Relaxed structures: Pmn21 Te2SO7(010) on Fd-3m Ge(100)

2 cells of Te2SO7(010) on 5 of Ge(100), with [001] along [01-3]; the film is strained by +1.4% and −2.7% in the plane and −0.2% along its normal. The learned potential PET-MAD placed the film on the substrate, for up to three pairs of terminations. DFT then relaxed up to 6 Å on each side of the interface, with the rest of the substrate held and the rest of the film rigid, and the same atoms of each slab alone.

The interface (80 Ge, 10 H, 84 O, 12 S and 24 Te atoms), relaxed in r2SCAN+rVV10:
210
Lattice="4.0008 8.0016 0 -8.0016 4.0008 0 0 0 60.48" pbc="T T F"
H -2.807 2.016 7.004
H -1.188 2.007 7.009
H -6.807 6.016 7.004
H -5.189 6.008 7.009
H -2.807 6.016 7.004
H -1.188 6.008 7.009
H 1.194 6.016 7.004
H 2.812 6.008 7.009
H -2.807 10.017 7.004
H -1.188 10.009 7.009
Ge -3.996 2.009 7.948
Ge 0.005 2.009 7.948
Ge -3.996 6.01 7.948
Ge 0.005 6.01 7.948
Ge -3.996 10.011 7.948
Ge 0.003 0.008 9.326
Ge -3.997 4.009 9.326
Ge 0.003 4.009 9.326
Ge -3.997 8.01 9.326
Ge 0.003 8.01 9.326
Ge -5.998 4.005 10.735
Ge -1.997 4.005 10.735
Ge 2.004 4.005 10.735
Ge -1.997 8.006 10.735
Ge 2.004 8.006 10.735
Ge -1.999 2.005 12.156
Ge -6 6.005 12.156
Ge -1.999 6.005 12.156
Ge 2.001 6.005 12.156
Ge -2 10.006 12.156
Ge -4.001 2 13.573
Ge 0 2 13.573
Ge -4.001 6.001 13.573
Ge 0 6.001 13.573
Ge -4.001 10.002 13.573
Ge 0 0 14.987
Ge -4.001 4.001 14.987
Ge 0 4.001 14.987
Ge -4.001 8.002 14.987
Ge 0 8.002 14.987
Ge -6.001 4.001 16.402
Ge -2 4.001 16.402
Ge 2 4.001 16.402
Ge -2 8.002 16.402
Ge 2 8.002 16.402
Ge -2 2 17.816
Ge -6.001 6.001 17.816
Ge -2 6.001 17.816
Ge 2 6.001 17.816
Ge -2 10.002 17.816
Ge -4.001 2 19.23
Ge 0 2 19.23
Ge -4.001 6.001 19.23
Ge 0 6.001 19.23
Ge -4.001 10.002 19.23
Ge 0 0 20.645
Ge -4.001 4.001 20.645
Ge 0 4.001 20.645
Ge -4.001 8.002 20.645
Ge 0 8.002 20.645
Ge -6.001 4.001 22.059
Ge -2 4.001 22.059
Ge 2 4.001 22.059
Ge -2 8.002 22.059
Ge 2 8.002 22.059
Ge -2 2 23.474
Ge -6.001 6.001 23.474
Ge -2 6.001 23.474
Ge 2 6.001 23.474
Ge -2 10.002 23.474
Ge -0.001 1.984 24.939
Ge 0.004 5.929 24.871
Ge -3.986 6.074 24.882
Ge -0.005 9.934 24.88
Ge -3.994 10.057 24.873
Ge -3.972 4.002 26.181
Ge -0.049 7.892 26.296
Ge -3.926 8.113 26.309
Ge -7.963 3.99 26.391
Ge 0.007 3.979 26.379
Ge -5.873 3.861 27.731
Ge 1.986 7.862 27.75
Ge -5.932 8.117 27.738
Ge -2.048 4.166 27.771
Ge -1.987 7.958 27.836
Ge -2.946 2.001 28.459
Ge -5.085 5.993 28.658
Ge -1.281 9.945 29.23
Ge 1.381 5.975 29.271
Ge -2.579 6.035 29.399
O -4.567 10.05 30.258
O -6.565 5.824 30.416
S -4.379 10.492 31.625
S -6.343 6.405 31.719
O 0.908 3.683 31.872
O -4.88 6.647 31.914
O 2.897 7.782 31.857
O -2.921 10.687 31.878
O -4.869 9.512 32.63
O -6.8 5.503 32.818
Te -1.051 0.956 33.743
Te -5.916 3.371 33.701
Te 0.941 4.962 33.709
Te -3.881 7.397 33.711
O -0.375 3.709 34.296
O -4.077 5.585 34.293
O 1.601 7.727 34.293
O -2.111 9.565 34.298
O -5.668 7.792 34.366
O -3.705 11.724 34.37
O -5.348 3.696 35.627
O -2.674 3.752 35.63
O 0.858 5.592 35.634
O -0.679 7.765 35.63
O -1.113 1.575 35.663
O -3.337 7.677 35.651
Te -0.873 3.382 36.235
Te -4.059 4.969 36.214
Te 1.117 7.383 36.234
Te -2.066 8.968 36.231
O -6.538 5.99 37.213
O -4.539 9.995 37.212
O -1.778 5.51 37.338
O 0.222 9.511 37.338
O -1.85 2.682 38.163
O -4.063 3.748 38.172
O 0.15 6.683 38.163
O -2.063 7.749 38.172
S -3.316 2.474 38.356
S -1.315 6.474 38.356
S -6.323 6.456 38.579
S -4.323 10.457 38.579
O 0.939 3.734 38.771
O -4.859 6.66 38.788
O 2.939 7.735 38.771
O -2.858 10.661 38.788
O -6.793 5.498 39.594
O -4.793 9.499 39.594
O -3.532 1.984 39.714
O -1.531 5.984 39.714
Te -1.06 0.954 40.716
Te -5.863 3.387 40.671
Te 0.94 4.955 40.716
Te -3.863 7.388 40.671
O -4.089 5.546 41.231
O -2.089 9.547 41.231
O -0.295 3.601 41.269
O 1.705 7.602 41.269
O -5.655 7.73 41.29
O -3.655 11.731 41.29
O -1.09 1.537 42.631
O -5.305 3.615 42.589
O -2.655 3.727 42.578
O 0.911 5.538 42.631
O -3.305 7.616 42.589
O -0.655 7.727 42.578
Te -4.059 4.96 43.143
Te -2.059 8.96 43.143
Te -0.862 3.381 43.186
Te 1.139 7.382 43.186
O -6.543 5.96 44.142
O -4.542 9.96 44.142
O -1.778 5.51 44.257
O 0.222 9.511 44.257
O -1.85 2.682 45.082
O -4.063 3.748 45.092
O 0.15 6.683 45.082
O -2.063 7.749 45.092
S -3.316 2.474 45.275
S -1.315 6.474 45.275
S -6.323 6.456 45.499
S -4.323 10.457 45.499
O 0.939 3.734 45.69
O -4.859 6.66 45.707
O 2.939 7.735 45.69
O -2.858 10.661 45.707
O -6.793 5.498 46.513
O -4.793 9.499 46.513
O -3.532 1.984 46.633
O -1.531 5.984 46.633
Te -1.074 0.954 47.633
Te -5.884 3.355 47.631
Te 0.927 4.955 47.633
Te -3.883 7.356 47.631
O -0.382 3.698 48.214
O -4.104 5.555 48.218
O -5.7 7.713 48.223
O 1.619 7.699 48.214
O -2.103 9.556 48.218
O -3.7 11.714 48.223
O -2.704 3.702 49.483
O -0.704 7.703 49.483
O -1.073 1.552 49.568
O -5.413 3.72 49.576
O 0.928 5.553 49.568
O -3.412 7.721 49.576
Te -0.923 3.373 50.161
Te -4.044 4.927 50.164
Te 1.078 7.374 50.161
Te -2.043 8.928 50.164
O -1.803 5.489 51.067
O 0.197 9.49 51.067
O -1.88 2.606 51.963
O -4.07 3.697 51.963
O 0.121 6.607 51.963
O -2.07 7.698 51.963
S -3.356 2.386 52.193
S -1.356 6.387 52.193
O -3.613 1.869 53.485
O -1.613 5.87 53.485

The strained slab of Pmn21 Te2SO7(010) alone (84 O, 12 S and 24 Te atoms), relaxed in r2SCAN+rVV10:
120
Lattice="4.0008 8.0016 0 -8.0016 4.0008 0 0 0 38.4" pbc="T T F"
O -6.524 5.835 7.673
O -4.52 9.837 7.672
S -6.259 6.369 8.956
S -4.257 10.37 8.956
O 1.036 3.68 9.183
O -4.784 6.592 9.188
O 3.037 7.682 9.183
O -2.782 10.594 9.186
O -6.707 5.476 10.097
O -4.705 9.478 10.096
Te -0.935 0.91 10.985
Te -5.827 3.364 10.98
Te 1.066 4.914 10.984
Te -3.829 7.365 10.982
O -0.298 3.712 11.568
O -3.969 5.549 11.571
O 1.701 7.711 11.568
O -1.967 9.551 11.573
O -5.598 7.707 11.669
O -3.595 11.705 11.669
O -1.004 1.552 12.912
O -5.271 3.693 12.909
O -2.589 3.716 12.9
O 0.997 5.553 12.911
O -3.27 7.697 12.91
O -0.589 7.719 12.901
Te -0.783 3.348 13.5
Te -3.965 4.944 13.493
Te 1.217 7.348 13.5
Te -1.964 8.947 13.495
O -6.443 5.964 14.482
O -4.441 9.968 14.481
O -1.684 5.485 14.607
O 0.317 9.486 14.607
O -1.756 2.657 15.432
O -3.969 3.723 15.442
O 0.244 6.658 15.432
O -1.968 7.723 15.442
S -3.221 2.448 15.625
S -1.221 6.449 15.625
S -6.229 6.431 15.849
S -4.229 10.432 15.849
O 1.033 3.708 16.04
O 3.034 7.709 16.04
O -4.764 6.635 16.057
O -2.764 10.636 16.057
O -6.699 5.473 16.863
O -4.699 9.474 16.863
O -3.437 1.958 16.983
O -1.437 5.959 16.983
Te -5.769 3.361 17.94
Te -3.769 7.362 17.94
Te -0.966 0.928 17.985
Te 1.035 4.929 17.985
O -0.201 3.576 18.539
O -3.994 5.521 18.5
O 1.8 7.577 18.539
O -1.994 9.521 18.5
O -5.561 7.705 18.56
O -3.56 11.706 18.56
O -2.561 3.701 19.847
O -0.56 7.702 19.847
O -0.995 1.511 19.9
O -5.21 3.59 19.859
O 1.005 5.512 19.9
O -3.21 7.591 19.859
Te -3.965 4.934 20.413
Te -1.964 8.935 20.413
Te -0.767 3.355 20.455
Te 1.233 7.356 20.455
O -6.448 5.934 21.411
O -4.448 9.935 21.411
O -1.684 5.485 21.527
O 0.317 9.486 21.527
O -1.756 2.657 22.352
O -3.969 3.723 22.361
O 0.244 6.658 22.352
O -1.968 7.723 22.361
S -3.221 2.448 22.544
S -1.221 6.449 22.544
S -6.229 6.431 22.768
S -4.229 10.432 22.768
O 1.033 3.708 22.959
O -4.764 6.635 22.977
O 3.034 7.709 22.959
O -2.764 10.636 22.977
O -6.699 5.473 23.782
O -4.699 9.474 23.782
O -3.437 1.958 23.902
O -1.437 5.959 23.902
Te -0.979 0.929 24.902
Te -5.789 3.329 24.901
Te 1.021 4.93 24.902
Te -3.789 7.33 24.901
O -0.287 3.673 25.483
O -4.009 5.53 25.488
O -5.606 7.688 25.493
O 1.713 7.673 25.483
O -2.009 9.53 25.488
O -3.605 11.689 25.493
O -0.979 1.527 26.837
O -5.318 3.695 26.845
O -2.61 3.677 26.753
O 1.022 5.527 26.837
O -3.318 7.696 26.845
O -0.61 7.678 26.753
Te -0.828 3.348 27.431
Te -3.949 4.902 27.434
Te 1.172 7.349 27.431
Te -1.949 8.902 27.434
O -1.709 5.464 28.336
O 0.292 9.465 28.336
O -1.785 2.581 29.232
O -3.976 3.671 29.232
O 0.215 6.581 29.232
O -1.975 7.672 29.232
S -3.262 2.36 29.462
S -1.261 6.361 29.462
O -3.519 1.844 30.755
O -1.519 5.845 30.755
